Relaxed point defects in Al8Te12S3 (C2/c)

Each is one defect in a periodic cell, named by the atoms that it adds and removes. Nearby atoms may have rearranged, and its site needn't be the most stable one. Unless it was free, the lattice is the bulk crystal's, which may come from another functional.

One S vacancy (Al32S11Te48, charge -2), relaxed in r2SCAN+rVV10:
91
Lattice="-13.8567 0 -0.0416 0 13.8694 0 -6.7537 6.9347 -13.7279" pbc="T T T"
Te -6.803 19.238 -13.658
S -10.349 20.758 -13.679
Te -13.644 12.241 -13.61
Te -13.646 8.94 -13.54
Te -6.914 16.107 -13.497
Al -18.147 12.947 -13.024
Al -18.347 8.338 -12.484
Al -8.632 12.663 -12.53
Al -11.383 15.225 -12.46
Al -15.723 19.529 -12.463
Al -11.71 19.344 -12.403
Te -10.199 10.508 -12.244
Te -17.207 17.35 -12.206
Te -17.092 10.524 -11.851
Te -10.109 17.408 -11.778
Al -8.06 9.035 -11.594
Al -14.963 15.981 -11.623
Te -19.013 14.031 -10.541
Te -18.773 6.812 -10.382
Te -15.674 13.776 -10.417
Te -8.781 6.87 -10.287
Te -15.25 7.065 -10.274
Te -12.192 7.085 -10.319
S -6.852 10.362 -10.283
Te -11.797 13.78 -10.329
Te -8.197 14.041 -10.315
S -13.763 17.313 -10.31
Al -5.569 9.001 -9.088
Al -12.449 15.97 -9.099
Te -10.469 10.479 -8.764
Te -17.412 17.386 -8.789
Te -17.163 10.383 -8.708
Te -10.27 17.37 -8.418
Al -8.792 12.409 -8.297
Al -4.778 12.586 -8.309
Al -16.047 15.234 -8.261
Al -15.772 5.447 -8.224
Al -11.74 5.68 -8.105
Al -9.132 8.333 -8.14
Te -13.759 8.905 -7.07
Te -6.864 15.902 -7.087
S -17.129 6.857 -6.953
Te -13.754 12.306 -7.013
S -10.143 13.796 -6.956
Te -6.898 5.4 -6.882
S -3.498 13.897 -6.884
S -10.426 7.002 -6.761
Te -6.85 8.471 -6.772
Te -6.771 11.903 -6.754
Te -13.791 15.373 -6.846
Te -13.77 4.921 -6.66
Al -15.814 8.2 -5.611
Al -11.473 12.47 -5.622
Al -8.864 15.134 -5.595
Al -4.834 15.313 -5.592
Al -4.597 5.573 -5.53
Al -11.79 8.399 -5.447
Te -3.426 10.374 -5.397
Te -10.385 3.407 -5.223
Te -3.239 3.405 -4.932
Te -10.135 10.338 -4.895
Al -15.106 11.74 -4.754
Al -8.207 4.847 -4.562
S -13.849 10.408 -3.487
Te -5.321 13.723 -3.501
Te -11.899 13.915 -3.487
S -6.877 3.461 -3.436
Te -15.254 6.828 -3.432
Te -5.076 7.039 -3.441
Te -8.364 13.683 -3.439
Te -1.903 13.938 -3.446
Te -12.206 6.843 -3.339
Te -8.996 6.932 -3.185
Al -5.644 4.838 -2.197
Al -12.556 11.717 -2.231
Te -10.536 3.286 -1.953
Te -3.721 10.36 -1.906
Te -3.374 3.454 -1.65
Te -10.361 10.324 -1.579
Al -8.897 1.401 -1.361
Al -2.04 8.457 -1.395
Al -4.881 1.288 -1.308
Al -2.324 12.466 -1.316
Al -9.4 5.458 -0.906
Al -11.836 8.105 -0.86
Te -13.716 5.054 -0.277
Te -13.85 1.529 -0.152
Te -6.96 11.888 -0.218
S -10.272 0.038 -0.076
S -3.311 6.997 -0.093
Te -6.91 8.382 -0.123

One S vacancy (Al32S11Te48, charge -1, atomic moments summing to 0.4 μB), relaxed in r2SCAN+rVV10:
91
Lattice="-13.8567 0 -0.0416 0 13.8694 0 -6.7537 6.9347 -13.7279" pbc="T T T"
S -10.349 20.753 -13.69
Te -13.71 12.313 -13.623
Te -6.773 19.239 -13.645
Te -13.662 8.952 -13.53
Te -6.823 16.008 -13.504
Al -18.264 12.764 -12.913
Al -18.352 8.347 -12.495
Al -8.685 12.644 -12.506
Al -11.389 15.23 -12.46
Al -15.717 19.544 -12.471
Al -11.701 19.341 -12.405
Te -10.234 10.489 -12.213
Te -17.207 17.361 -12.165
Te -17.058 10.53 -11.879
Te -10.079 17.401 -11.813
Al -8.065 9.034 -11.575
Al -14.957 15.991 -11.598
Te -5.168 14.03 -10.493
Te -18.747 6.847 -10.375
Te -15.661 13.781 -10.401
Te -8.764 6.859 -10.289
Te -15.239 7.082 -10.284
Te -12.19 7.083 -10.327
S -6.836 10.374 -10.292
Te -11.795 13.779 -10.334
Te -8.215 14.033 -10.31
S -13.732 17.317 -10.305
Al -5.561 9.026 -9.07
Al -12.444 15.962 -9.082
Te -10.464 10.475 -8.796
Te -17.394 17.4 -8.815
Te -17.166 10.413 -8.604
Te -10.253 17.369 -8.438
Al -8.799 12.404 -8.285
Al -4.792 12.604 -8.279
Al -15.76 5.463 -8.227
Al -9.128 8.331 -8.15
Al -16.041 15.242 -8.248
Al -11.74 5.676 -8.12
Te -13.768 8.921 -7.078
Te -6.86 15.904 -7.093
S -17.126 6.864 -6.954
Te -13.754 12.306 -7.006
S -10.151 13.799 -6.958
Te -6.89 5.412 -6.896
S -3.508 13.918 -6.873
S -10.431 7.006 -6.776
Te -6.855 8.476 -6.769
Te -13.784 15.367 -6.829
Te -13.764 4.927 -6.663
Te -6.783 11.903 -6.739
Al -15.805 8.192 -5.613
Al -11.468 12.467 -5.618
Al -8.859 15.134 -5.606
Al -4.841 15.331 -5.575
Al -4.599 5.577 -5.531
Al -11.785 8.415 -5.477
Te -10.39 3.413 -5.261
Te -3.429 10.374 -5.35
Te -3.238 3.417 -4.936
Te -10.127 10.334 -4.916
Al -15.082 11.75 -4.735
Al -8.21 4.846 -4.592
S -13.834 10.395 -3.478
Te -5.335 13.727 -3.494
Te -11.882 13.895 -3.467
S -6.9 3.476 -3.428
Te -15.27 6.801 -3.436
Te -12.237 6.798 -3.4
Te -5.066 7.045 -3.434
Te -8.376 13.706 -3.429
Te -1.893 13.95 -3.445
Te -8.982 6.967 -3.243
Al -5.667 4.851 -2.186
Al -12.53 11.688 -2.214
Te -10.569 3.339 -1.963
Te -3.659 10.352 -1.936
Te -3.402 3.464 -1.622
Te -10.353 10.251 -1.526
Al -8.904 1.448 -1.365
Al -2.001 8.429 -1.38
Al -4.899 1.291 -1.3
Al -2.29 12.481 -1.314
Al -9.435 5.538 -0.994
Al -11.807 7.989 -0.977
Te -13.779 4.99 -0.285
Te -13.863 1.523 -0.153
Te -6.954 11.873 -0.221
S -10.269 0.056 -0.086
S -3.321 6.995 -0.092
Te -6.919 8.429 -0.125

One interstitial Al atom (Al33S12Te48, charge +1), relaxed in r2SCAN+rVV10:
93
Lattice="-13.8567 0 -0.0416 0 13.8694 0 -6.7537 6.9347 -13.7279" pbc="T T T"
Te -13.682 12.327 -13.662
S -17.269 13.8 -13.697
S -10.359 20.742 -13.666
Te -6.765 19.289 -13.65
Te -13.671 8.936 -13.544
Te -6.74 15.846 -13.519
Al -18.322 8.33 -12.532
Al -8.776 12.595 -12.471
Al -11.411 15.21 -12.457
Al -15.694 19.513 -12.509
Al -18.612 12.383 -12.424
Al -11.718 19.306 -12.429
Te -10.286 10.431 -12.184
Te -17.2 17.358 -12.193
Te -16.973 10.445 -11.851
Te -10.082 17.378 -11.844
Al -8.066 9.068 -11.578
Al -14.989 15.944 -11.57
Te -18.647 6.887 -10.351
Al -6.792 18.506 -10.418
Te -8.803 6.886 -10.315
Te -15.185 7.05 -10.299
Te -12.262 7.045 -10.346
S -6.799 10.369 -10.299
Te -15.668 13.76 -10.32
Te -11.795 13.75 -10.332
Te -8.311 14.003 -10.28
Te -5.276 14.002 -10.328
S -13.729 17.294 -10.318
Al -12.468 15.936 -9.076
Al -5.539 9.059 -9.022
Te -10.467 10.44 -8.791
Te -17.368 17.38 -8.801
Te -17.174 10.422 -8.463
Te -10.258 17.346 -8.453
Al -15.727 5.435 -8.222
Al -8.827 12.381 -8.228
Al -16.043 15.213 -8.187
Al -11.755 5.639 -8.135
Al -9.122 8.318 -8.119
Al -4.82 12.595 -8.13
Te -13.782 8.943 -7.106
Te -6.854 15.862 -7.094
Te -6.832 5.394 -6.965
S -17.094 6.866 -6.988
Te -13.771 12.329 -6.986
S -10.182 13.796 -6.962
S -10.441 6.977 -6.807
Te -6.842 8.452 -6.77
S -3.508 13.913 -6.785
Te -13.777 15.371 -6.796
Te -13.751 4.896 -6.653
Te -6.834 11.846 -6.658
Al -4.544 5.549 -5.584
Al -15.793 8.197 -5.633
Al -11.497 12.487 -5.601
Al -8.868 15.118 -5.62
Al -11.796 8.399 -5.536
Al -4.861 15.338 -5.524
Te -10.367 3.421 -5.297
Te -3.438 10.365 -5.262
Te -10.155 10.336 -4.954
Te -3.212 3.397 -4.942
Al -8.167 4.825 -4.687
Al -15.079 11.774 -4.706
S -6.873 3.481 -3.472
Te -12.31 6.773 -3.492
Te -4.945 7.021 -3.465
Te -5.37 13.713 -3.477
Te -11.878 13.956 -3.474
Te -15.343 6.775 -3.447
Te -8.803 7.026 -3.45
S -13.828 10.421 -3.446
Te -8.401 13.707 -3.431
Te -1.883 13.963 -3.406
Al -5.622 4.834 -2.213
Al -12.52 11.755 -2.238
Te -10.545 3.404 -1.969
Te -3.632 10.333 -1.938
Te -3.405 3.427 -1.619
Te -10.325 10.35 -1.624
Al -8.906 1.468 -1.386
Al -1.985 8.403 -1.354
Al -4.91 1.263 -1.294
Al -9.198 5.555 -1.329
Al -11.831 8.184 -1.31
Al -2.305 12.488 -1.3
Te -13.862 4.9 -0.255
Te -6.946 11.835 -0.264
S -10.256 0.044 -0.11
Te -13.856 1.555 -0.148
S -3.335 6.977 -0.09
Te -6.927 8.443 -0.12

One interstitial Te atom (Al32S12Te49, charge +2), loosely relaxed in r2SCAN+rVV10:
93
Lattice="-13.8567 0 -0.0416 0 13.8694 0 -6.7537 6.9347 -13.7279" pbc="T T T"
S -17.273 13.859 -13.739
Te -6.726 19.344 -13.665
Te -13.695 12.296 -13.635
Te -20.511 15.824 -13.607
S -10.337 20.753 -13.643
Te -13.705 8.958 -13.53
Te -16.796 17.415 -12.551
Al -15.568 19.784 -12.57
Al -18.333 8.381 -12.482
Al -18.603 12.395 -12.472
Al -8.748 12.568 -12.461
Al -11.35 15.198 -12.432
Al -11.667 19.299 -12.394
Te -10.302 10.431 -12.21
Te -16.968 10.493 -11.847
Te -10.031 17.365 -11.825
Al -8.086 9.023 -11.553
Al -14.813 15.85 -11.542
Te -18.82 17.312 -10.802
Te -8.741 6.819 -10.309
Te -18.755 6.995 -10.323
Te -15.233 7.147 -10.288
Te -12.153 7.065 -10.341
Te -11.811 13.738 -10.322
Te -15.773 13.772 -10.34
Te -5.372 13.808 -10.264
Te -8.337 13.961 -10.253
S -13.755 17.294 -10.254
S -6.945 10.42 -10.246
Al -12.451 15.929 -9.055
Al -5.581 9.141 -9.027
Te -10.525 10.407 -8.616
Te -17.191 10.428 -8.415
Te -10.246 17.324 -8.445
Te -17.422 17.398 -8.402
Al -15.744 5.59 -8.226
Al -11.753 5.613 -8.166
Al -9.114 8.257 -8.164
Al -8.83 12.336 -8.21
Al -16.061 15.116 -8.161
Al -4.865 12.525 -8.033
Te -13.85 8.943 -7.119
Te -6.886 15.821 -7.078
Te -6.853 5.427 -6.963
Te -13.836 12.327 -7.007
S -10.2 13.782 -6.961
S -17.155 6.902 -6.944
S -10.447 6.938 -6.817
Te -13.811 15.369 -6.797
Te -13.789 4.913 -6.686
Te -6.868 8.476 -6.749
S -3.558 13.902 -6.733
Te -6.891 11.796 -6.575
Al -15.843 8.228 -5.605
Al -11.887 8.272 -5.592
Al -11.594 12.567 -5.616
Al -8.91 15.115 -5.61
Al -4.617 5.586 -5.54
Al -4.923 15.338 -5.467
Te -10.385 3.433 -5.302
Te -3.501 10.375 -5.224
Te -10.277 10.314 -5.057
Te -3.257 3.416 -4.885
Al -8.164 4.824 -4.702
Al -15.159 11.801 -4.723
S -6.879 3.478 -3.458
Te -12.386 6.703 -3.537
Te -8.759 7.03 -3.459
S -13.888 10.44 -3.501
Te -11.942 14.015 -3.496
Te -15.423 6.777 -3.434
Te -4.934 7.037 -3.395
Te -8.425 13.727 -3.417
Te -5.388 13.698 -3.443
Te -1.938 13.989 -3.41
Al -12.639 11.82 -2.292
Al -5.649 4.832 -2.188
Te -10.361 10.35 -2.132
Te -10.57 3.454 -1.996
Te -3.619 10.354 -1.911
Te -3.424 3.413 -1.572
Al -8.938 1.533 -1.412
Al -11.813 8.175 -1.444
Al -4.937 1.227 -1.252
Al -9.203 5.583 -1.339
Al -1.966 8.43 -1.335
Al -2.274 12.51 -1.286
Te -13.859 4.883 -0.277
Te -6.895 11.861 -0.27
S -10.294 0.114 -0.138
Te -13.857 1.609 -0.15
S -3.284 6.975 -0.07
Te -6.856 8.37 -0.121

One interstitial Te atom (Al32S12Te49, charge +4, atomic moments summing to 1.2 μB), loosely relaxed in r2SCAN+rVV10:
93
Lattice="-13.8567 0 -0.0416 0 13.8694 0 -6.7537 6.9347 -13.7279" pbc="T T T"
Te -20.571 19.338 -13.693
S -10.367 6.894 -13.626
Te -13.721 12.274 -13.626
Te -20.502 15.818 -13.608
Te -13.737 8.939 -13.526
Al -15.556 19.853 -12.584
Al -18.344 8.371 -12.474
Al -18.611 12.447 -12.468
Al -8.758 12.559 -12.475
Al -11.395 15.154 -12.476
Te -16.835 17.45 -12.546
Al -11.733 19.319 -12.401
Te -10.314 10.424 -12.193
Te -10.05 17.356 -11.99
Te -17.012 10.512 -11.735
Al -8.104 9.006 -11.551
Al -14.821 15.897 -11.54
Te -18.849 17.333 -10.725
Te -8.73 6.796 -10.313
Te -18.654 6.922 -10.323
Te -15.172 7.142 -10.267
Te -12.157 7.066 -10.331
S -6.9 10.384 -10.273
Te -11.752 13.739 -10.314
Te -15.7 13.796 -10.344
Te -5.438 13.912 -10.301
Te -8.467 13.991 -10.263
S -13.695 17.313 -10.282
Al -5.633 9.063 -9.011
Al -12.442 15.94 -9.036
Te -10.51 10.398 -8.652
Te -17.233 10.442 -8.495
Te -10.245 17.332 -8.456
Te -17.394 17.388 -8.284
Al -15.709 5.596 -8.188
Al -11.747 5.608 -8.15
Al -9.118 8.235 -8.172
Al -8.849 12.345 -8.193
Al -16.019 15.097 -8.15
Al -4.886 12.602 -8.069
Te -13.839 8.956 -7.132
Te -6.884 15.846 -7.065
Te -6.843 5.403 -6.965
S -17.147 6.914 -6.952
Te -13.827 12.307 -7.016
S -10.215 13.788 -6.95
S -10.438 6.93 -6.808
Te -13.783 15.354 -6.786
Te -13.764 4.899 -6.661
Te -6.879 8.447 -6.74
S -3.549 13.9 -6.742
Te -6.877 11.82 -6.605
Al -15.83 8.246 -5.619
Al -11.885 8.267 -5.598
Al -11.6 12.562 -5.602
Al -8.893 15.084 -5.599
Al -4.606 5.606 -5.536
Al -4.912 15.34 -5.462
Te -3.504 10.379 -5.302
Te -10.348 3.433 -5.235
Te -10.273 10.309 -5.05
Te -3.233 3.428 -4.926
Al -8.111 4.832 -4.684
Al -15.173 11.791 -4.747
Te -12.405 6.704 -3.547
Te -15.442 6.776 -3.453
Te -8.733 7.047 -3.479
S -13.957 10.424 -3.473
Te -11.986 14.002 -3.49
S -6.858 3.467 -3.43
Te -4.92 7.048 -3.387
Te -8.392 13.69 -3.428
Te -5.346 13.69 -3.44
Te -1.97 13.979 -3.418
Al -12.665 11.801 -2.3
Al -5.631 4.84 -2.167
Te -10.57 3.448 -2.098
Te -10.378 10.349 -2.137
Te -3.614 10.36 -1.698
Al -8.918 1.523 -1.472
Te -3.42 3.413 -1.537
Al -11.815 8.162 -1.459
Al -9.192 5.591 -1.385
Al -4.946 1.243 -1.251
Al -1.935 8.397 -1.341
Al -2.256 12.558 -1.256
Te -13.852 4.876 -0.272
Te -6.943 11.837 -0.285
S -10.298 0.15 -0.152
Te -13.855 1.597 -0.138
S -3.292 6.954 -0.093
Te -6.904 8.351 -0.125
S -10.508 6.908 -0.032

One interstitial Te atom (Al32S12Te49, charge -2), loosely relaxed in r2SCAN+rVV10:
93
Lattice="-13.8567 0 -0.0416 0 13.8694 0 -6.7537 6.9347 -13.7279" pbc="T T T"
Te -13.684 12.347 -13.681
S -17.265 13.811 -13.703
S -10.338 20.719 -13.67
Te -6.723 19.219 -13.603
Te -13.656 8.915 -13.529
Te -6.736 15.883 -13.511
Al -18.361 8.305 -12.46
Al -11.425 15.247 -12.466
Al -18.626 12.428 -12.396
Al -8.79 12.623 -12.42
Al -11.707 19.314 -12.39
Al -15.758 19.497 -12.44
Te -10.268 10.434 -12.083
Te -17.249 17.342 -12.065
Te -17.006 10.46 -11.814
Te -10.052 17.38 -11.831
Al -8.028 9.04 -11.561
Al -15.002 15.983 -11.567
Te -12.123 7.071 -10.353
Te -18.785 6.843 -10.336
Te -8.656 6.826 -10.33
Te -15.309 7.073 -10.297
S -6.786 10.403 -10.305
Te -15.647 13.786 -10.315
Te -11.833 13.772 -10.345
Te -8.326 14.074 -10.276
Te -5.247 14.075 -10.331
S -13.736 17.326 -10.311
Te -6.794 17.513 -10.29
Al -12.456 15.969 -9.085
Al -5.544 9.046 -9.044
Te -10.423 10.447 -8.842
Te -17.415 17.387 -8.796
Te -17.165 10.436 -8.551
Te -10.204 17.322 -8.564
Al -15.732 5.442 -8.267
Al -8.804 12.421 -8.266
Al -11.692 5.624 -8.207
Al -9.067 8.285 -8.195
Al -4.792 12.627 -8.181
Al -16.029 15.256 -8.181
Te -13.782 8.916 -7.131
Te -6.842 15.863 -7.088
Te -6.847 5.336 -7.044
S -17.103 6.851 -6.988
Te -13.754 12.347 -6.989
S -10.169 13.809 -6.965
S -10.41 6.973 -6.854
Te -6.834 8.483 -6.78
S -3.482 13.916 -6.796
Te -13.75 15.406 -6.798
Te -13.715 4.914 -6.714
Te -6.807 11.946 -6.694
Al -15.805 8.192 -5.658
Al -4.605 5.54 -5.625
Al -11.771 8.383 -5.588
Al -11.48 12.49 -5.614
Al -8.853 15.13 -5.607
Al -4.861 15.316 -5.52
Te -10.33 3.43 -5.318
Te -3.421 10.37 -5.32
Te -10.126 10.331 -5.109
Te -3.223 3.406 -5.023
Al -8.121 4.815 -4.735
Al -15.077 11.754 -4.72
S -6.872 3.473 -3.457
Te -15.338 6.777 -3.47
Te -12.288 6.781 -3.517
Te -8.811 7.004 -3.471
Te -4.941 7 -3.477
S -13.8 10.406 -3.492
Te -5.362 13.71 -3.455
Te -11.858 13.932 -3.47
Te -8.408 13.708 -3.405
Te -1.874 13.936 -3.405
Al -5.599 4.811 -2.213
Al -12.543 11.739 -2.214
Te -10.554 3.394 -1.859
Te -3.6 10.328 -1.873
Te -3.402 3.423 -1.569
Te -10.35 10.351 -1.633
Al -4.882 1.258 -1.273
Al -8.919 1.448 -1.335
Al -9.204 5.557 -1.333
Al -11.835 8.204 -1.318
Al -1.965 8.377 -1.345
Al -2.231 12.47 -1.268
Te -13.88 5.015 -0.227
Te -6.978 11.838 -0.197
S -10.282 0.043 -0.073
Te -13.846 1.555 -0.149
S -3.35 6.977 -0.075
Te -6.95 8.483 -0.124

One interstitial Te atom (Al32S12Te49, charge +3, atomic moments summing to 0.6 μB), loosely relaxed in r2SCAN+rVV10:
93
Lattice="-13.8567 0 -0.0416 0 13.8694 0 -6.7537 6.9347 -13.7279" pbc="T T T"
S -17.278 13.872 -13.746
Te -6.742 19.319 -13.671
Te -13.715 12.297 -13.624
Te -20.537 15.854 -13.624
S -10.36 20.739 -13.64
Te -13.728 8.923 -13.519
Al -15.539 19.828 -12.585
Al -18.333 8.378 -12.534
Al -18.614 12.43 -12.49
Al -8.764 12.582 -12.488
Al -11.354 15.222 -12.462
Te -16.836 17.437 -12.528
Al -11.684 19.281 -12.391
Te -10.302 10.428 -12.198
Te -17.001 10.503 -11.841
Te -10.03 17.371 -11.822
Al -8.085 9.01 -11.558
Al -14.819 15.877 -11.526
Te -18.857 17.358 -10.71
Te -8.718 6.806 -10.31
Te -18.633 6.948 -10.349
Te -15.18 7.136 -10.272
Te -12.163 7.055 -10.337
S -6.896 10.388 -10.27
Te -15.707 13.773 -10.342
Te -11.75 13.751 -10.326
Te -5.425 13.891 -10.304
Te -8.449 13.986 -10.262
S -13.73 17.302 -10.248
Al -5.595 9.087 -9.017
Al -12.432 15.939 -9.037
Te -10.512 10.403 -8.649
Te -17.218 10.438 -8.452
Te -10.228 17.331 -8.437
Te -17.385 17.385 -8.277
Al -15.703 5.598 -8.179
Al -11.739 5.613 -8.154
Al -9.109 8.246 -8.175
Al -8.841 12.341 -8.197
Al -16.013 15.086 -8.15
Al -4.868 12.575 -8.07
Te -13.848 8.953 -7.119
Te -6.883 15.839 -7.069
Te -6.851 5.403 -6.957
Te -13.828 12.303 -7.008
S -10.209 13.779 -6.952
S -17.149 6.908 -6.943
S -10.438 6.943 -6.813
Te -6.869 8.449 -6.751
Te -13.778 15.347 -6.784
Te -13.753 4.906 -6.656
S -3.552 13.902 -6.742
Te -6.874 11.816 -6.606
Al -15.842 8.245 -5.603
Al -11.884 8.273 -5.589
Al -11.596 12.56 -5.6
Al -8.909 15.11 -5.606
Al -4.617 5.6 -5.531
Al -4.918 15.338 -5.462
Te -10.381 3.429 -5.297
Te -3.514 10.38 -5.256
Te -10.262 10.31 -5.048
Te -3.24 3.424 -4.919
Al -8.161 4.811 -4.687
Al -15.172 11.793 -4.73
Te -12.39 6.702 -3.537
Te -8.754 7.027 -3.464
S -13.907 10.427 -3.504
Te -11.964 14.012 -3.493
S -6.872 3.467 -3.443
Te -15.427 6.779 -3.443
Te -4.941 7.04 -3.388
Te -8.404 13.713 -3.428
Te -5.365 13.694 -3.442
Te -1.951 13.981 -3.408
Al -12.657 11.814 -2.305
Al -5.657 4.837 -2.17
Te -10.374 10.355 -2.129
Te -10.576 3.452 -1.993
Te -3.645 10.351 -1.925
Te -3.438 3.413 -1.537
Al -8.925 1.536 -1.45
Al -11.833 8.179 -1.449
Al -1.983 8.439 -1.36
Al -9.211 5.586 -1.346
Al -2.301 12.496 -1.284
Al -4.948 1.227 -1.244
Te -13.869 4.896 -0.283
Te -6.911 11.818 -0.273
S -10.283 0.11 -0.162
Te -13.869 1.574 -0.155
S -3.304 6.981 -0.092
Te -6.884 8.373 -0.111

One interstitial Te atom (Al32S12Te49, charge +1, atomic moments summing to 0.6 μB), loosely relaxed in r2SCAN+rVV10:
93
Lattice="-13.8567 0 -0.0416 0 13.8694 0 -6.7537 6.9347 -13.7279" pbc="T T T"
S -17.28 13.852 -13.75
S -10.334 6.891 -13.653
Te -13.681 12.276 -13.653
Te -6.736 19.343 -13.689
Te -20.536 15.796 -13.639
Te -13.683 8.967 -13.538
Al -18.349 8.386 -12.48
Al -18.612 12.404 -12.476
Te -16.851 17.383 -12.508
Al -15.615 19.732 -12.537
Al -8.807 12.513 -12.437
Al -11.364 15.193 -12.431
Al -11.666 19.312 -12.409
Te -10.31 10.424 -12.004
Te -16.975 10.498 -11.852
Te -10.039 17.365 -11.835
Al -8.108 9.063 -11.507
Al -14.843 15.878 -11.521
Te -18.951 17.352 -10.851
Te -8.729 6.821 -10.296
Te -18.753 7 -10.315
Te -15.228 7.122 -10.28
Te -12.139 7.062 -10.338
Te -11.807 13.739 -10.309
Te -15.758 13.778 -10.324
Te -5.351 13.831 -10.269
Te -8.325 13.97 -10.262
S -6.933 10.429 -10.189
S -13.744 17.299 -10.24
Al -5.558 9.141 -9.007
Al -12.441 15.93 -9.05
Te -10.513 10.407 -8.472
Te -17.172 10.436 -8.415
Te -10.234 17.321 -8.445
Te -17.465 17.393 -8.363
Al -15.752 5.547 -8.224
Al -11.739 5.607 -8.172
Al -8.795 12.352 -8.212
Al -16.069 15.147 -8.154
Al -9.094 8.236 -8.141
Al -4.851 12.53 -8.048
Te -13.851 8.932 -7.123
Te -6.885 15.825 -7.085
Te -6.853 5.423 -6.976
S -17.147 6.91 -6.963
Te -13.833 12.343 -7.011
S -10.184 13.789 -6.958
S -10.445 6.926 -6.807
Te -13.803 15.378 -6.794
Te -13.771 4.912 -6.691
Te -6.852 8.473 -6.733
S -3.552 13.902 -6.738
Te -6.866 11.811 -6.569
Al -4.608 5.594 -5.568
Al -15.842 8.225 -5.61
Al -11.89 8.268 -5.589
Al -11.59 12.577 -5.62
Al -8.898 15.117 -5.6
Al -4.918 15.337 -5.476
Te -10.381 3.43 -5.296
Te -10.269 10.317 -5.16
Te -3.494 10.375 -5.227
Te -3.206 3.423 -5.058
Al -8.161 4.828 -4.711
Al -15.154 11.808 -4.73
S -6.867 3.474 -3.499
Te -12.397 6.702 -3.536
Te -8.753 7.03 -3.466
S -13.89 10.44 -3.517
Te -11.947 14.009 -3.492
Te -15.444 6.758 -3.449
Te -4.931 7.024 -3.416
Te -8.408 13.727 -3.412
Te -5.372 13.715 -3.435
Te -1.948 13.992 -3.423
Al -12.618 11.795 -2.297
Al -5.614 4.797 -2.211
Te -10.366 10.343 -2.158
Te -10.554 3.445 -1.987
Te -3.623 10.35 -1.914
Te -3.416 3.421 -1.715
Al -11.804 8.197 -1.457
Al -8.927 1.516 -1.392
Al -4.886 1.296 -1.263
Al -9.192 5.584 -1.34
Al -1.993 8.397 -1.342
Al -2.277 12.514 -1.293
Te -13.888 4.88 -0.253
Te -6.918 11.877 -0.25
S -10.298 0.113 -0.119
Te -13.883 1.636 -0.123
S -3.308 6.954 -0.061
Te -6.877 8.377 -0.102

One interstitial Te atom (Al32S12Te49, charge -1, atomic moments summing to 0.5 μB), loosely relaxed in r2SCAN+rVV10:
93
Lattice="-13.8567 0 -0.0416 0 13.8694 0 -6.7537 6.9347 -13.7279" pbc="T T T"
Te -13.681 12.335 -13.67
S -17.268 13.801 -13.697
S -10.332 20.735 -13.673
Te -6.732 19.275 -13.622
Te -13.661 8.929 -13.537
Te -6.738 15.854 -13.532
Al -18.343 8.317 -12.475
Al -11.419 15.221 -12.456
Al -15.717 19.523 -12.465
Al -18.622 12.392 -12.41
Al -8.776 12.602 -12.446
Al -11.695 19.327 -12.41
Te -10.279 10.43 -12.129
Te -17.22 17.353 -12.147
Te -16.982 10.456 -11.818
Te -10.089 17.373 -11.796
Al -8.048 9.036 -11.562
Al -14.988 15.971 -11.578
Te -18.76 6.865 -10.357
Te -12.136 7.076 -10.351
Te -8.728 6.848 -10.318
Te -15.238 7.081 -10.305
S -6.795 10.389 -10.308
Te -15.666 13.782 -10.321
Te -11.817 13.764 -10.328
Te -8.299 14.017 -10.278
Te -5.256 14.027 -10.334
S -13.725 17.314 -10.323
Te -6.799 17.484 -10.333
Al -5.533 9.042 -9.056
Al -12.466 15.958 -9.076
Te -17.356 17.394 -8.863
Te -10.451 10.451 -8.843
Te -17.161 10.43 -8.522
Te -10.23 17.331 -8.506
Al -15.733 5.471 -8.261
Al -11.717 5.639 -8.177
Al -9.103 8.305 -8.182
Al -8.815 12.392 -8.25
Al -4.806 12.603 -8.161
Al -16.042 15.238 -8.181
Te -13.773 8.935 -7.119
Te -6.843 15.851 -7.082
Te -6.84 5.383 -6.985
S -17.105 6.869 -6.991
Te -13.759 12.337 -6.992
S -10.171 13.798 -6.964
S -10.42 6.98 -6.832
Te -6.843 8.474 -6.788
S -3.501 13.917 -6.796
Te -13.768 15.391 -6.797
Te -13.738 4.922 -6.699
Te -6.819 11.881 -6.679
Al -15.796 8.198 -5.652
Al -4.573 5.55 -5.6
Al -11.771 8.396 -5.564
Al -11.484 12.485 -5.606
Al -8.858 15.121 -5.613
Al -4.859 15.332 -5.511
Te -10.343 3.428 -5.331
Te -3.422 10.372 -5.309
Te -3.212 3.407 -5.004
Te -10.133 10.337 -5.03
Al -8.138 4.824 -4.708
Al -15.073 11.762 -4.714
S -6.869 3.477 -3.461
Te -15.34 6.779 -3.464
Te -12.297 6.78 -3.51
Te -8.807 7.015 -3.453
Te -4.94 7.013 -3.464
S -13.805 10.416 -3.47
Te -5.364 13.708 -3.461
Te -11.863 13.944 -3.472
Te -8.405 13.71 -3.412
Te -1.874 13.954 -3.42
Al -5.603 4.82 -2.209
Al -12.542 11.757 -2.209
Te -10.548 3.403 -1.913
Te -3.61 10.346 -1.89
Te -3.4 3.425 -1.569
Te -10.333 10.357 -1.593
Al -8.916 1.462 -1.355
Al -1.983 8.391 -1.354
Al -4.892 1.258 -1.281
Al -9.2 5.554 -1.327
Al -11.827 8.19 -1.315
Al -2.24 12.487 -1.289
Te -13.847 1.559 -0.154
Te -13.867 4.954 -0.249
Te -6.951 11.853 -0.225
S -10.267 0.051 -0.087
S -3.341 6.974 -0.078
Te -6.931 8.464 -0.127
